Relaxed structures from a DFT study of an O vacancy holding one H in amorphous In-Ga oxide (In:Ga = 1:1)

They can include metastable forms and reference structures, such as a clean host or a free molecule. Learned potentials proposed many of the starting structures, and made any amorphous part.

A periodic cell (Ga36HIn36O107, charge +1), relaxed in r2SCAN:
180
Lattice="13.1634 0 0 0 13.1634 0 0 0 13.1634" pbc="T T T"
In 8.709 6.767 0.123
O 11.8 3.138 0.417
O 11.795 10.693 0.364
In 0.709 10.118 0.467
Ga 8.553 12.19 0.508
Ga 2.117 0.455 0.622
O 7.54 5.123 0.638
O 2.619 9.219 0.714
O 6.708 12.593 0.745
O 10.341 5.515 0.899
O 10.365 8.129 0.881
O 10.18 0.079 1.058
O 1.47 12.028 1.107
O 3.881 0.755 1.18
O 6.136 2.694 1.173
O 1.193 1.925 1.294
O 9.332 2.803 1.395
Ga 5.5 5.423 1.472
Ga 4.41 2.439 1.728
O 3.937 4.255 1.743
In 2.752 7.333 1.666
Ga 5.927 8.569 1.674
In 4.873 12.02 1.675
O 4.815 7.129 1.898
O 7.608 7.725 1.884
O 9.088 11.113 1.91
Ga 10.829 3.817 1.952
Ga 11.123 6.756 2.159
In 11.241 11.581 2.25
Ga 9.739 1.112 2.529
In 9.078 9.204 2.483
O 5.625 10.182 2.527
O 1.793 5.728 2.597
O 0.328 10.167 2.627
In 7.614 3.349 2.675
O 7.965 1.238 2.876
O 11.818 5.111 2.912
O 12.782 12.771 2.938
O 6.538 5.192 3.025
Ga 1.245 11.832 3.011
In 0.142 1.622 3.096
O 11.19 2.255 3.12
O 3.191 11.526 3.112
Ga 2.684 4.135 3.153
O 12.639 7.472 3.268
Ga 7.995 6.321 3.436
O 9.754 7.353 3.386
O 3.865 2.318 3.491
Ga 0.266 5.687 3.583
O 2.472 8.345 3.582
O 9.113 4.747 3.696
O 0.963 3.55 3.776
O 10.696 10.087 3.828
O 5.531 12.658 3.799
Ga 0.672 8.894 3.924
O 10.217 12.964 3.919
O 7.689 9.517 4.117
Ga 3.243 9.978 4.11
Ga 6.308 10.835 4.219
O 1.724 0.27 4.263
In 3.758 0.362 4.505
O 6.582 2.788 4.602
In 7.192 0.674 4.679
O 3.574 4.578 4.7
Ga 4.85 3.28 5.038
In 10.987 8.282 4.953
O 1.599 10.371 4.969
In 10.843 1.421 5.181
O 7.538 7.03 5.157
O 4.773 10.002 5.161
In 9.6 11.383 5.2
O 7.57 11.832 5.247
O 12.849 1.548 5.258
Ga 9.931 4.904 5.386
O 0.856 5.709 5.455
O 8.928 1.768 5.699
O 12.962 8.536 5.714
Ga 8.015 8.741 5.736
In 0.354 3.486 5.847
O 11.189 3.596 5.925
O 10.986 6.386 5.864
O 4.378 1.754 5.996
Ga 1.063 0.42 6.053
In 2.965 5.925 6.076
O 4.687 7.01 6.111
O 9.649 9.401 6.283
O 5.64 4.433 6.52
O 8.429 4.873 6.495
Ga 6.814 5.933 6.461
Ga 4.98 8.724 6.5
O 13.036 12.312 6.589
In 7.397 3.08 6.742
In 0.424 10.321 6.714
O 6.964 0.939 6.812
O 2.817 12.734 6.829
O 1.526 2.09 6.944
O 10.151 12.77 6.87
In 12.77 6.566 6.984
O 6.744 9.095 6.998
Ga 8.877 0.837 7.473
In 3.361 1.415 7.756
O 13.075 4.431 7.778
H 1.648 7.138 7.814
O 2.929 4.935 7.924
O 4.131 9.217 8.05
In 11.152 3.427 8.071
O 5.546 11.535 8.052
Ga 6.287 0.019 8.234
O 9.226 2.557 8.203
O 6.547 6.407 8.237
O 12.014 10.312 8.238
In 3.362 11.188 8.195
In 11.805 12.546 8.269
O 1.541 10.19 8.44
Ga 6.676 10.156 8.537
In 5.003 5.006 8.601
O 11.793 1.537 8.676
O 12.245 7.459 8.75
O 6.762 3.464 8.819
O 5.082 1.166 8.947
O 7.928 0.303 9.035
O 9.424 7.799 9.017
In 10.175 9.755 8.999
In 1.325 3.633 9.143
O 8.3 10.568 9.191
O 10.388 4.955 9.256
Ga 2.195 6.564 9.268
O 2.52 2.012 9.553
Ga 10.795 6.71 9.597
O 0.26 12.931 9.707
O 4.018 6.713 9.761
Ga 4.42 8.488 9.757
In 0.165 9.32 9.806
In 8.638 3.713 9.896
In 7.636 7.191 9.867
O 6.258 8.871 9.883
O 10.535 11.908 9.907
O 3.288 12.243 10.026
Ga 5.759 2.472 10.081
O 4.539 3.849 10.306
Ga 12.565 1.302 10.358
O 1.808 5.183 10.423
O 1.276 7.718 10.476
In 8.525 12.284 10.571
O 0.077 2.923 10.804
Ga 1.591 12.262 10.768
O 7.814 5.389 10.896
O 11.399 9.45 10.905
O 3.64 9.613 10.885
O 6.34 11.643 10.863
Ga 3.146 1.828 11.258
Ga 4.695 12.312 11.277
O 10.001 3.285 11.421
O 6.989 2.835 11.486
O 10.841 6.774 11.485
O 0.633 10.837 11.46
O 4.884 1.067 11.55
In 11.654 11.583 11.67
O 11.717 0.542 11.804
In 3.481 5.037 11.77
O 8.085 8.022 11.795
In 7.063 9.83 11.776
O 1.97 0.523 11.94
Ga 0.923 6.81 12.085
O 8.516 0.533 12.234
Ga 6.821 4.552 12.218
In 11.207 4.789 12.173
O 8.779 10.983 12.236
O 2.737 3.164 12.44
Ga 11.351 8.398 12.455
O 0.017 5.272 12.578
O 5.257 5.334 12.743
Ga 3.868 9.717 12.659
In 10.263 1.721 12.779
In 6.644 1.264 12.924
In 0.661 3.267 12.869
O 2.546 6.53 12.893
O 4.098 11.565 12.869
O 13.114 8.162 12.974
O 5.604 9.127 13.095

A periodic cell (Ga36HIn36O107, charge +1), relaxed in HSE06:
180
Lattice="13.1634 0 0 0 13.1634 0 0 0 13.1634" pbc="T T T"
In 8.68 6.8 0.153
O 11.778 3.146 0.397
O 11.82 10.756 0.392
In 0.699 10.117 0.502
Ga 8.525 12.202 0.511
Ga 2.107 0.469 0.618
O 7.503 5.165 0.586
O 2.593 9.187 0.68
O 6.697 12.641 0.76
O 10.321 5.534 0.902
O 10.349 8.134 0.877
O 10.15 0.099 1.045
O 1.495 12.025 1.091
O 3.862 0.764 1.195
O 6.151 2.676 1.19
O 1.156 1.925 1.266
O 9.328 2.819 1.406
Ga 5.518 5.42 1.446
Ga 4.429 2.435 1.745
O 3.954 4.245 1.745
In 2.771 7.326 1.674
Ga 5.929 8.579 1.672
In 4.864 12.037 1.677
Ga 10.831 3.825 1.941
O 4.83 7.128 1.88
O 7.611 7.745 1.886
O 9.095 11.115 1.891
Ga 11.117 6.768 2.161
In 11.227 11.612 2.258
Ga 9.744 1.126 2.519
In 9.069 9.223 2.497
O 5.63 10.205 2.498
O 1.802 5.728 2.613
In 7.616 3.338 2.691
O 0.353 10.187 2.664
O 7.989 1.255 2.915
O 11.833 5.12 2.883
O 12.796 12.792 2.889
O 6.572 5.187 2.992
Ga 1.258 11.853 2.98
In 0.145 1.629 3.087
O 11.197 2.264 3.106
O 3.183 11.511 3.113
Ga 2.703 4.144 3.16
O 12.637 7.478 3.274
O 9.749 7.366 3.381
O 3.875 2.323 3.499
Ga 8.005 6.318 3.45
O 2.466 8.358 3.544
Ga 0.268 5.701 3.581
O 9.119 4.749 3.71
O 0.986 3.53 3.784
O 10.686 10.1 3.815
O 5.511 12.668 3.814
Ga 0.681 8.896 3.946
O 10.238 12.968 3.912
O 7.639 9.482 4.092
Ga 3.232 9.973 4.115
Ga 6.293 10.831 4.2
O 1.733 0.24 4.27
In 3.756 0.392 4.509
O 6.595 2.78 4.615
In 7.189 0.663 4.684
O 3.611 4.597 4.685
In 10.977 8.293 4.947
O 1.629 10.291 5.045
Ga 4.871 3.3 5.051
O 4.778 9.982 5.134
In 10.846 1.44 5.151
O 12.843 1.517 5.238
O 7.552 7.005 5.18
In 9.613 11.392 5.202
O 7.589 11.821 5.184
Ga 9.96 4.89 5.378
O 0.841 5.692 5.457
O 8.949 1.737 5.717
O 12.933 8.53 5.724
Ga 7.986 8.745 5.717
In 0.365 3.446 5.839
O 10.981 6.386 5.838
O 11.209 3.584 5.921
O 4.385 1.77 5.993
Ga 1.059 0.383 6.054
In 2.932 5.857 6.109
O 4.551 7.035 6.184
O 9.625 9.396 6.222
O 5.701 4.452 6.506
O 8.492 4.826 6.52
Ga 6.928 5.892 6.509
Ga 4.948 8.729 6.499
O 13.05 12.273 6.62
In 7.416 3.053 6.743
In 0.42 10.282 6.748
O 6.982 0.924 6.811
O 1.516 2.044 6.912
O 2.828 12.75 6.853
O 10.144 12.721 6.893
In 12.736 6.522 6.964
O 6.723 9.098 6.983
Ga 8.896 0.816 7.481
In 3.36 1.456 7.738
O 13.085 4.393 7.757
O 2.986 4.693 7.824
H 1.686 7.053 7.856
In 11.169 3.398 8.066
O 4.156 9.288 8.055
O 5.558 11.56 8.066
Ga 6.287 0.041 8.246
O 9.25 2.533 8.211
O 6.57 6.406 8.242
In 3.354 11.218 8.2
O 12.002 10.29 8.282
In 11.798 12.523 8.28
O 1.545 10.173 8.463
Ga 6.677 10.166 8.519
In 4.974 5.044 8.554
O 11.785 1.506 8.668
O 12.296 7.396 8.742
O 6.795 3.466 8.795
O 5.085 1.201 8.939
O 7.936 0.286 9.033
O 9.462 7.809 9.044
In 1.384 3.676 9.115
In 10.177 9.772 9.105
O 10.4 4.942 9.219
O 8.298 10.565 9.194
Ga 2.126 6.698 9.375
O 2.532 2.026 9.54
Ga 10.827 6.689 9.579
O 3.978 6.759 9.67
Ga 4.443 8.514 9.731
O 0.243 12.912 9.725
In 0.158 9.373 9.843
In 8.652 3.725 9.869
In 7.664 7.203 9.861
O 6.278 8.869 9.867
Ga 5.757 2.524 10.046
O 10.535 11.897 9.951
O 3.281 12.223 10.047
Ga 12.573 1.307 10.34
O 4.567 3.916 10.282
O 1.828 5.219 10.394
O 1.21 7.772 10.58
In 8.507 12.282 10.58
O 0.107 2.92 10.764
O 7.808 5.392 10.848
Ga 1.587 12.261 10.778
O 11.406 9.46 10.95
O 3.65 9.581 10.897
O 6.329 11.633 10.874
Ga 3.138 1.809 11.244
Ga 4.692 12.307 11.291
O 9.979 3.311 11.424
O 6.955 2.853 11.475
O 10.868 6.764 11.465
O 0.622 10.848 11.482
O 4.866 1.056 11.554
In 11.672 11.623 11.704
O 11.708 0.576 11.793
In 3.456 5.02 11.771
O 8.084 8.022 11.792
In 7.047 9.821 11.769
O 1.963 0.521 11.938
O 8.499 0.547 12.223
Ga 6.799 4.586 12.165
In 11.178 4.801 12.194
Ga 0.888 6.821 12.171
O 8.73 10.993 12.243
O 2.708 3.159 12.4
Ga 11.338 8.367 12.457
O -0.001 5.251 12.553
O 5.228 5.326 12.723
Ga 3.867 9.711 12.665
In 10.24 1.733 12.763
In 0.635 3.251 12.83
In 6.63 1.284 12.9
O 2.521 6.495 12.92
O 4.111 11.553 12.881
O 13.074 8.154 13.055
O 5.604 9.122 13.092

A periodic cell (Ga36HIn36O107, net moment 1 μB), relaxed in r2SCAN:
180
Lattice="13.1634 0 0 0 13.1634 0 0 0 13.1634" pbc="T T T"
In 8.644 6.767 0.114
O 11.741 3.135 0.383
O 11.796 10.739 0.372
In 0.692 10.109 0.485
Ga 8.509 12.201 0.504
Ga 2.096 0.445 0.624
O 7.455 5.128 0.633
O 2.61 9.197 0.726
O 6.668 12.605 0.742
O 10.277 5.536 0.834
O 10.323 8.151 0.843
O 10.136 0.099 1.043
O 1.487 12.003 1.107
O 3.856 0.758 1.185
O 6.1 2.704 1.186
O 1.13 1.89 1.267
O 9.279 2.824 1.372
Ga 5.51 5.441 1.462
In 2.752 7.318 1.645
Ga 4.376 2.448 1.737
O 3.925 4.281 1.706
Ga 5.921 8.586 1.679
In 4.835 12.023 1.686
Ga 10.782 3.828 1.909
O 4.807 7.145 1.929
O 7.599 7.749 1.874
O 9.049 11.136 1.914
Ga 11.114 6.787 2.087
In 11.194 11.622 2.234
Ga 9.703 1.134 2.517
In 9.065 9.222 2.477
O 5.664 10.208 2.521
In 7.586 3.375 2.674
O 1.814 5.774 2.678
O 0.414 10.122 2.652
O 11.805 5.132 2.781
O 7.933 1.247 2.858
O 12.779 12.742 2.909
O 6.541 5.243 3.041
Ga 1.258 11.823 2.998
In 0.115 1.603 3.087
O 11.159 2.278 3.083
Ga 2.679 4.107 3.15
O 3.187 11.464 3.095
O 9.766 7.367 3.341
O 12.627 7.476 3.254
O 3.779 2.375 3.486
Ga 8.023 6.337 3.456
Ga 0.208 5.649 3.554
O 0.946 3.534 3.712
O 9.118 4.753 3.703
O 2.55 8.262 3.691
O 10.691 10.104 3.803
O 5.483 12.688 3.81
O 10.219 13.001 3.904
Ga 0.682 8.862 3.96
O 7.709 9.546 4.14
O 1.718 0.239 4.226
Ga 3.265 9.992 4.169
Ga 6.328 10.87 4.21
O 6.549 2.828 4.549
In 3.738 0.394 4.605
O 3.579 4.707 4.646
In 7.141 0.723 4.667
In 10.989 8.285 4.926
Ga 4.841 3.406 5.044
O 1.631 10.321 5.018
In 10.818 1.505 5.156
O 12.825 1.543 5.215
O 7.678 7.053 5.186
O 4.817 10.039 5.172
In 9.604 11.422 5.183
O 7.575 11.887 5.213
In 3.018 6.564 5.313
Ga 9.888 4.932 5.425
O 0.704 5.634 5.383
O 8.895 1.786 5.681
O 12.956 8.527 5.708
In 0.41 3.49 5.835
Ga 8.066 8.776 5.76
O 11.161 3.618 5.929
O 10.933 6.419 5.877
Ga 1.066 0.39 6.038
O 4.423 1.842 5.957
O 4.988 7.052 5.979
O 9.698 9.458 6.289
Ga 6.736 6.018 6.442
O 5.667 4.448 6.486
O 8.393 4.914 6.524
Ga 5.078 8.765 6.509
O 13.043 12.285 6.592
In 7.384 3.122 6.731
In 0.416 10.29 6.733
O 2.879 12.832 6.742
O 6.938 0.984 6.804
O 1.444 2.018 6.905
O 10.122 12.779 6.873
In 12.761 6.495 6.956
O 6.819 9.156 7.042
Ga 8.843 0.85 7.459
In 3.369 1.836 7.72
O 13.076 4.403 7.795
O 3.106 4.042 7.901
H 1.657 6.847 7.883
O 4.144 9.274 7.999
O 5.542 11.581 8.029
In 11.171 3.413 8.075
In 3.355 11.285 8.105
Ga 6.221 0.09 8.22
O 9.232 2.555 8.195
O 6.474 6.377 8.265
O 12.009 10.318 8.254
In 11.782 12.556 8.253
O 1.562 10.202 8.448
In 4.884 4.949 8.537
Ga 6.652 10.216 8.585
O 11.798 1.519 8.68
O 12.261 7.458 8.699
O 6.751 3.461 8.821
O 5.019 1.223 8.946
O 7.884 0.295 9.017
O 9.416 7.798 8.999
In 10.156 9.761 8.983
In 1.372 3.623 9.158
O 10.388 4.957 9.244
O 8.287 10.549 9.254
Ga 2.048 6.685 9.4
Ga 10.808 6.717 9.548
O 2.379 1.843 9.597
O 3.917 6.712 9.601
Ga 4.397 8.475 9.68
In 7.613 7.18 9.831
In 0.144 9.384 9.816
O 0.193 12.858 9.762
In 8.618 3.735 9.865
O 6.226 8.866 9.869
O 10.515 11.919 9.904
O 3.291 12.148 10.038
Ga 5.75 2.487 10.09
Ga 12.578 1.296 10.355
O 4.559 3.862 10.387
O 1.8 5.199 10.431
O 1.149 7.764 10.594
In 8.506 12.294 10.565
O 0.033 2.943 10.8
O 6.313 11.605 10.83
Ga 1.598 12.238 10.759
O 7.827 5.403 10.917
O 3.572 9.467 10.898
O 11.379 9.475 10.909
Ga 3.123 1.787 11.246
Ga 4.684 12.293 11.283
O 9.972 3.279 11.384
O 10.894 6.782 11.432
O 6.967 2.845 11.504
O 0.636 10.817 11.484
O 4.868 1.036 11.559
In 11.665 11.613 11.66
O 11.703 0.565 11.808
In 3.437 4.994 11.806
O 8.089 8.02 11.76
In 7.054 9.815 11.762
O 1.963 0.474 11.952
In 11.172 4.788 12.126
O 8.474 0.539 12.222
Ga 6.752 4.576 12.182
Ga 0.843 6.809 12.179
O 8.742 10.993 12.243
O 2.692 3.121 12.438
Ga 11.316 8.396 12.428
O 13.139 5.248 12.611
Ga 3.859 9.676 12.647
O 5.219 5.42 12.721
In 10.22 1.726 12.752
In 6.609 1.28 12.935
In 0.609 3.232 12.857
O 2.495 6.503 12.905
O 4.097 11.521 12.865
O 13.044 8.148 13.073
O 5.601 9.104 13.091

A periodic cell (Ga36HIn36O107, net moment 1 μB), relaxed in HSE06:
180
Lattice="13.1634 0 0 0 13.1634 0 0 0 13.1634" pbc="T T T"
In 8.628 6.803 0.134
O 11.72 3.146 0.37
O 11.83 10.79 0.391
In 0.691 10.102 0.506
Ga 8.484 12.212 0.508
Ga 2.085 0.451 0.624
O 7.432 5.174 0.585
O 2.597 9.168 0.7
O 10.256 5.554 0.836
O 10.331 8.154 0.833
O 6.658 12.649 0.766
O 10.11 0.119 1.04
O 1.507 11.996 1.098
O 3.836 0.767 1.207
O 1.089 1.881 1.242
O 6.115 2.685 1.218
O 9.275 2.838 1.391
Ga 5.521 5.436 1.447
In 2.764 7.306 1.644
O 3.938 4.264 1.731
Ga 5.922 8.596 1.674
In 4.824 12.038 1.688
Ga 4.398 2.438 1.777
Ga 10.783 3.835 1.906
O 4.818 7.144 1.909
O 7.605 7.776 1.868
O 9.063 11.139 1.893
Ga 11.107 6.797 2.087
In 11.187 11.648 2.233
Ga 9.709 1.145 2.516
In 9.062 9.243 2.488
O 5.661 10.228 2.497
In 7.589 3.369 2.705
O 11.824 5.143 2.743
O 1.818 5.774 2.688
O 0.445 10.125 2.671
O 7.957 1.272 2.908
O 12.792 12.751 2.881
O 6.574 5.242 3.012
Ga 1.268 11.83 2.979
In 0.124 1.6 3.088
O 11.171 2.286 3.073
O 3.184 11.456 3.096
Ga 2.688 4.114 3.166
O 9.765 7.383 3.333
O 12.628 7.485 3.254
O 3.795 2.37 3.517
Ga 8.037 6.339 3.465
Ga 0.206 5.672 3.55
O 0.973 3.503 3.713
O 9.127 4.762 3.716
O 2.557 8.266 3.671
O 10.687 10.122 3.784
O 5.468 12.698 3.83
O 10.241 13.014 3.906
Ga 0.698 8.862 3.978
O 7.669 9.525 4.113
O 1.722 0.219 4.238
Ga 3.259 9.989 4.169
Ga 6.32 10.874 4.19
In 3.734 0.4 4.63
O 6.554 2.828 4.577
In 7.138 0.718 4.683
O 3.591 4.708 4.659
In 10.988 8.299 4.916
In 10.815 1.545 5.129
Ga 4.84 3.397 5.067
O 4.823 10.032 5.15
O 1.653 10.273 5.066
O 12.816 1.536 5.215
O 7.689 7.045 5.192
In 9.621 11.437 5.183
O 7.596 11.882 5.159
In 3.055 6.569 5.327
Ga 9.885 4.941 5.438
O 0.65 5.593 5.376
O 8.91 1.761 5.704
O 12.938 8.538 5.703
Ga 8.055 8.783 5.733
In 0.423 3.471 5.827
O 11.151 3.621 5.934
O 10.923 6.432 5.865
Ga 1.062 0.371 6.041
O 4.426 1.835 5.977
O 5.008 7.069 5.986
O 9.688 9.459 6.219
Ga 6.744 6.014 6.449
O 5.67 4.45 6.499
O 8.385 4.899 6.52
Ga 5.09 8.786 6.504
O 13.054 12.264 6.622
In 7.387 3.112 6.738
O 2.883 12.822 6.749
O 6.95 0.976 6.812
In 0.414 10.27 6.753
O 1.463 2.002 6.875
In 12.742 6.464 6.941
O 10.109 12.732 6.903
O 6.828 9.181 7.029
Ga 8.857 0.835 7.468
In 3.367 1.845 7.726
O 13.081 4.359 7.789
O 3.111 4.033 7.912
H 1.641 6.829 7.858
O 4.149 9.301 7.984
O 5.552 11.592 8.047
In 11.178 3.385 8.067
In 3.357 11.292 8.107
Ga 6.226 0.102 8.234
O 9.245 2.537 8.205
O 6.484 6.378 8.265
O 12.005 10.296 8.288
In 11.773 12.53 8.263
In 4.875 4.974 8.526
O 1.562 10.204 8.457
Ga 6.669 10.228 8.58
O 11.787 1.491 8.677
O 12.272 7.406 8.684
O 6.777 3.452 8.812
O 7.894 0.272 9.018
O 5.027 1.242 8.953
O 9.435 7.812 9.027
In 10.173 9.768 9.092
In 1.379 3.629 9.164
O 10.383 4.943 9.203
O 8.295 10.543 9.276
Ga 2.037 6.691 9.384
O 3.902 6.743 9.531
Ga 10.814 6.693 9.528
O 2.388 1.854 9.595
Ga 4.4 8.491 9.658
In 8.631 3.747 9.846
In 7.62 7.191 9.819
O 6.229 8.868 9.849
In 0.164 9.397 9.837
O 0.173 12.842 9.786
O 10.519 11.903 9.946
O 3.287 12.137 10.043
Ga 5.75 2.523 10.075
Ga 12.561 1.288 10.351
O 4.587 3.915 10.373
O 1.819 5.205 10.416
O 1.133 7.755 10.587
In 8.498 12.293 10.579
O 0.044 2.92 10.786
O 6.303 11.599 10.837
Ga 1.597 12.231 10.76
O 7.802 5.402 10.865
O 3.584 9.45 10.903
O 11.401 9.474 10.938
Ga 3.113 1.766 11.248
Ga 4.681 12.29 11.29
O 9.95 3.303 11.393
O 10.898 6.766 11.413
O 6.934 2.858 11.51
O 0.64 10.815 11.491
O 4.851 1.028 11.57
In 11.696 11.633 11.681
O 11.676 0.58 11.804
In 3.418 4.973 11.81
O 8.071 8.015 11.755
In 7.038 9.808 11.752
O 1.963 0.458 11.953
Ga 6.736 4.607 12.143
O 8.457 0.551 12.22
In 11.145 4.799 12.152
Ga 0.842 6.801 12.176
O 8.693 11.002 12.251
O 2.663 3.114 12.411
Ga 11.323 8.355 12.418
O 13.126 5.235 12.569
Ga 3.859 9.673 12.648
In 10.196 1.739 12.746
O 5.189 5.393 12.719
In 0.584 3.225 12.837
In 6.594 1.299 12.927
O 2.475 6.471 12.921
O 4.109 11.513 12.873
O 13.045 8.142 13.07
O 5.6 9.104 13.086

A periodic cell (Ga36HIn36O107, charge -1), relaxed in r2SCAN:
180
Lattice="13.1634 0 0 0 13.1634 0 0 0 13.1634" pbc="T T T"
In 8.675 6.753 0.145
O 11.777 3.146 0.423
O 11.78 10.719 0.381
In 0.682 10.127 0.471
Ga 8.556 12.171 0.532
Ga 2.118 0.441 0.633
O 7.445 5.136 0.683
O 2.587 9.219 0.655
O 6.709 12.584 0.774
O 10.283 5.511 0.886
O 10.345 8.136 0.879
O 10.175 0.069 1.09
O 1.492 12.013 1.143
O 3.879 0.762 1.21
O 6.145 2.676 1.217
O 1.169 1.903 1.261
O 9.307 2.805 1.425
Ga 5.527 5.426 1.487
In 2.74 7.335 1.623
Ga 5.925 8.567 1.671
In 4.869 12.012 1.685
Ga 4.419 2.441 1.781
O 3.97 4.262 1.799
O 4.809 7.128 1.892
O 7.609 7.745 1.891
O 9.102 11.108 1.949
Ga 10.812 3.82 1.956
Ga 11.131 6.768 2.117
In 11.266 11.564 2.288
In 9.082 9.195 2.52
O 5.671 10.185 2.529
Ga 9.738 1.106 2.554
O 1.799 5.76 2.63
O 0.244 10.202 2.618
In 7.608 3.346 2.741
O 11.849 5.125 2.822
O 7.968 1.226 2.914
O 12.795 12.786 2.956
In 0.158 1.632 3.095
O 11.192 2.262 3.117
O 6.564 5.219 3.081
O 3.228 11.54 3.11
Ga 1.25 11.824 3.061
Ga 2.698 4.179 3.2
O 12.62 7.49 3.255
O 9.784 7.338 3.383
O 2.434 8.447 3.441
O 3.887 2.317 3.541
Ga 8.051 6.301 3.498
Ga 0.244 5.712 3.6
O 1.014 3.494 3.74
O 9.151 4.732 3.766
O 5.544 12.639 3.834
Ga 0.649 8.925 3.894
O 10.678 10.063 3.894
O 10.246 12.979 3.946
Ga 3.25 9.986 4.111
O 7.705 9.492 4.169
Ga 6.327 10.816 4.24
O 1.737 0.274 4.272
In 3.77 0.357 4.53
O 6.566 2.777 4.624
In 7.181 0.669 4.715
O 3.567 4.614 4.763
O 1.59 10.477 4.89
In 11.032 8.214 4.994
Ga 4.832 3.291 5.106
In 10.838 1.496 5.18
O 7.746 6.993 5.235
O 4.787 9.947 5.153
In 9.627 11.402 5.227
O 12.85 1.586 5.263
O 7.592 11.819 5.26
O 0.73 5.606 5.41
Ga 9.935 4.965 5.493
O 8.912 1.739 5.725
O 12.99 8.624 5.658
In 0.398 3.519 5.849
Ga 8.063 8.723 5.787
O 11.146 3.587 5.946
Ga 1.051 0.442 6.044
O 4.386 1.728 6.03
In 3.016 6.158 5.991
O 11.062 6.389 5.99
H 2.592 7.844 5.962
O 5.088 6.903 6.069
O 9.692 9.392 6.381
Ga 6.753 5.963 6.493
Ga 5.033 8.65 6.481
O 5.651 4.345 6.578
O 8.406 4.876 6.571
O 13.037 12.34 6.591
In 0.452 10.357 6.692
O 6.957 0.917 6.845
In 7.407 3.072 6.784
O 2.844 12.68 6.835
O 1.555 2.062 6.938
O 10.138 12.743 6.895
O 6.781 9.095 7.026
In 13.023 6.627 7.184
Ga 8.873 0.81 7.497
In 3.361 1.355 7.779
O 13.055 4.314 7.814
O 2.891 5.013 7.796
O 4.13 9.15 8.001
In 11.155 3.401 8.085
O 5.567 11.486 8.075
O 9.242 2.519 8.23
O 11.995 10.389 8.218
In 3.379 11.127 8.2
O 6.493 6.317 8.335
In 11.795 12.556 8.286
Ga 6.288 13.144 8.26
O 1.526 10.178 8.442
In 4.881 4.997 8.562
Ga 6.72 10.126 8.579
O 11.797 1.521 8.718
O 11.918 7.727 8.708
In 10.178 9.514 8.686
O 6.802 3.403 8.869
O 5.081 1.121 8.98
O 9.248 7.668 8.995
O 7.93 0.243 9.051
Ga 1.96 6.529 9.118
In 1.291 3.577 9.16
O 8.386 10.486 9.193
O 10.427 4.902 9.351
O 2.528 1.991 9.568
Ga 10.69 6.694 9.607
O 3.858 6.689 9.743
Ga 4.352 8.432 9.724
O 0.288 12.933 9.712
In 0.077 9.338 9.794
In 8.636 3.677 9.929
In 7.522 7.126 9.946
O 6.201 8.856 9.901
O 10.57 12.077 9.969
O 3.299 12.22 10.015
Ga 5.754 2.457 10.092
O 4.52 3.827 10.277
Ga 12.556 1.266 10.399
O 1.764 5.157 10.381
O 1.114 7.688 10.456
In 8.572 12.217 10.571
O 0.07 2.89 10.837
O 3.607 9.596 10.847
O 6.347 11.627 10.848
Ga 1.604 12.251 10.769
O 11.341 9.494 10.921
O 7.864 5.353 10.996
Ga 3.147 1.847 11.284
Ga 4.705 12.325 11.262
O 6.959 2.819 11.528
O 9.982 3.231 11.452
O 10.784 6.782 11.495
O 0.631 10.837 11.469
O 4.886 1.067 11.573
In 3.446 5.093 11.68
In 11.647 11.579 11.674
O 7.996 7.99 11.837
In 7.03 9.818 11.789
O 11.807 0.541 11.911
O 2.011 0.5 11.95
Ga 0.86 6.822 12.082
Ga 6.773 4.531 12.246
In 11.164 4.779 12.153
O 8.523 0.499 12.255
O 8.744 10.947 12.276
O 2.728 3.205 12.429
Ga 11.315 8.416 12.439
O 13.131 5.272 12.567
Ga 3.84 9.729 12.619
O 5.203 5.325 12.728
In 10.281 1.685 12.808
In 0.648 3.278 12.875
O 2.491 6.526 12.872
O 4.114 11.567 12.854
In 6.657 1.254 12.955
O 13.062 8.157 13.016
O 5.561 9.127 13.1
